Relaxed structures from a DFT study of a free-standing (11-20) film of 10 cation layers cut from wurtzite (P63mc) ZnO; with 4 H2O taken up on each face per 29 Å² cell

They can include metastable forms, forms that only their symmetry keeps from distorting, and reference structures, such as a clean host or a free molecule. Many lattices were held, and may come from another functional. Learned potentials proposed many of the starting structures, and made any amorphous part.

A film (16 H, 28 O and 20 Zn atoms), relaxed in r2SCAN+rVV10:
64
Lattice="5.2 0 0 0 5.5957 0 0 0 33.9" pbc="T T F"
H 2.717 1.812 6.994
H 4.444 3.273 7.291
H 2.402 4.639 7.292
O 2.678 0.928 7.393
O 5.181 2.644 7.358
H 0.832 3.174 7.372
H 3.619 0.651 7.614
O 2.346 3.758 7.685
H 0.431 0.118 7.76
O 4.927 0.074 8.419
H 2.233 1.417 8.891
H 4.767 4.29 9.158
Zn 5.125 1.743 9.447
Zn 2.504 3.753 9.584
O 1.929 1.824 9.754
O 4.513 3.612 9.873
O 1.966 4.614 11.241
Zn 2.621 0.874 11.335
O 4.572 0.939 11.262
Zn 5.196 4.691 11.381
O 1.962 1.844 12.905
Zn 5.183 1.866 12.871
Zn 2.589 3.706 12.892
O 4.56 3.728 12.959
Zn 2.591 0.927 14.53
O 4.566 0.941 14.51
O 1.967 4.654 14.509
Zn 5.191 4.674 14.556
O 1.964 1.863 16.143
Zn 5.187 1.873 16.124
Zn 2.588 3.731 16.137
O 4.562 3.737 16.162
O 4.562 0.939 17.739
Zn 2.588 0.933 17.763
O 1.964 4.661 17.758
Zn 5.187 4.671 17.777
Zn 5.19 1.876 19.344
O 1.967 1.856 19.392
Zn 2.591 3.724 19.371
O 4.566 3.739 19.39
O 4.559 0.93 20.941
Zn 2.589 0.908 21.008
O 1.961 4.641 20.996
Zn 5.182 4.664 21.029
Zn 5.196 1.893 22.519
Zn 2.621 3.671 22.566
O 4.571 3.737 22.638
O 1.966 1.816 22.66
O 4.513 0.813 24.027
O 1.929 4.621 24.147
Zn 2.504 0.955 24.317
Zn 5.125 4.54 24.454
H 4.767 1.491 24.743
H 2.234 4.214 25.009
O 4.928 2.872 25.481
H 0.432 2.916 26.14
O 2.346 0.959 26.215
H 3.62 3.448 26.285
H 0.833 0.376 26.529
O 2.679 3.725 26.507
O 5.182 5.441 26.542
H 4.445 0.475 26.609
H 2.403 1.84 26.609
H 2.718 4.609 26.906

A film (16 H, 28 O and 20 Zn atoms), relaxed in r2SCAN+rVV10:
64
Lattice="5.2 0 0 0 5.5957 0 0 0 34" pbc="T T F"
H 0.848 1.91 6.988
H 3.451 2.219 7.055
O 2.963 1.43 7.332
O 0.301 2.593 7.4
H 0.953 3.35 7.539
H 2.65 4.772 7.546
H 3.712 0.825 7.618
O 1.941 4.437 8.1
H 0.493 5.407 8.147
O 4.819 0.075 8.515
H 2.323 1.57 8.928
H 4.683 4.332 9.233
Zn 5.154 1.723 9.523
O 1.963 1.852 9.813
Zn 2.52 3.785 9.786
O 4.51 3.588 9.927
Zn 2.637 0.896 11.418
O 4.59 0.939 11.355
O 1.955 4.648 11.429
Zn 5.185 4.678 11.469
O 1.971 1.847 13.001
Zn 5.192 1.856 12.973
Zn 2.594 3.709 13.041
O 4.564 3.719 13.057
Zn 2.591 0.926 14.63
O 4.567 0.934 14.609
O 1.965 4.656 14.645
Zn 5.19 4.666 14.659
O 1.963 1.855 16.248
Zn 5.186 1.862 16.226
Zn 2.587 3.721 16.26
O 4.562 3.726 16.265
O 4.562 0.928 17.841
Zn 2.587 0.924 17.868
O 1.963 4.653 17.874
Zn 5.187 4.661 17.88
Zn 5.196 1.866 19.445
O 1.972 1.847 19.498
Zn 2.596 3.715 19.482
O 4.571 3.728 19.494
O 4.568 0.921 21.044
Zn 2.599 0.902 21.114
O 1.969 4.636 21.104
Zn 5.191 4.656 21.13
Zn 0.009 1.888 22.618
Zn 2.631 3.668 22.672
O 4.582 3.731 22.74
O 1.978 1.813 22.764
O 4.526 0.81 24.127
O 1.944 4.62 24.253
Zn 2.517 0.955 24.423
Zn 5.14 4.538 24.553
H 4.782 1.488 24.842
H 2.249 4.214 25.116
O 4.945 2.87 25.58
H 0.449 2.912 26.239
O 2.363 0.962 26.321
H 3.639 3.449 26.388
H 0.848 0.377 26.632
O 2.699 3.726 26.612
O 5.197 5.443 26.644
H 4.461 0.477 26.711
H 2.42 1.843 26.714
H 2.739 4.609 27.012

A film (16 H, 28 O and 20 Zn atoms), relaxed in r2SCAN+rVV10:
64
Lattice="5.2 0 0 0 5.5957 0 0 0 34" pbc="T T F"
H 0.956 2.025 6.99
H 3.681 1.622 7.167
O 2.752 1.365 7.295
O 0.199 2.547 7.309
H 2.674 3.957 7.361
H 2.737 0.387 7.462
H 0.635 3.394 7.532
O 2.153 4.464 7.994
H 0.723 5.453 8.136
O 5.061 0.104 8.536
H 2.329 1.59 8.953
H 4.821 4.824 9.043
Zn 5.165 1.811 9.651
O 1.985 1.885 9.832
Zn 2.62 3.81 9.771
O 4.549 3.623 9.882
Zn 2.639 0.894 11.439
O 4.594 0.895 11.364
Zn 5.188 4.608 11.432
O 1.967 4.651 11.397
Zn 5.188 1.837 12.981
O 1.968 1.85 13.005
Zn 2.595 3.714 13.021
O 4.566 3.701 13.058
Zn 2.59 0.925 14.634
O 4.566 0.922 14.616
O 1.967 4.654 14.631
Zn 5.19 4.654 14.652
O 1.964 1.857 16.248
Zn 5.186 1.86 16.228
Zn 2.588 3.724 16.251
O 4.563 3.723 16.264
O 4.561 0.929 17.843
Zn 2.586 0.927 17.869
O 1.963 4.656 17.867
Zn 5.186 4.661 17.877
Zn 5.19 1.87 19.446
O 1.966 1.852 19.496
Zn 2.59 3.72 19.478
O 4.565 3.732 19.492
O 4.56 0.926 21.044
Zn 2.59 0.907 21.113
O 1.962 4.64 21.101
Zn 5.184 4.661 21.128
Zn 5.198 1.893 22.618
Zn 2.623 3.672 22.671
O 4.573 3.736 22.739
O 1.968 1.817 22.764
O 4.515 0.816 24.128
O 1.932 4.624 24.251
Zn 2.506 0.958 24.422
Zn 5.127 4.543 24.551
H 4.77 1.495 24.842
H 2.235 4.219 25.115
O 4.927 2.877 25.58
H 0.432 2.92 26.239
O 2.348 0.966 26.319
H 3.62 3.457 26.39
H 0.833 0.381 26.632
O 2.68 3.733 26.614
O 5.182 5.447 26.644
H 4.445 0.482 26.71
H 2.406 1.847 26.712
H 2.72 4.618 27.01
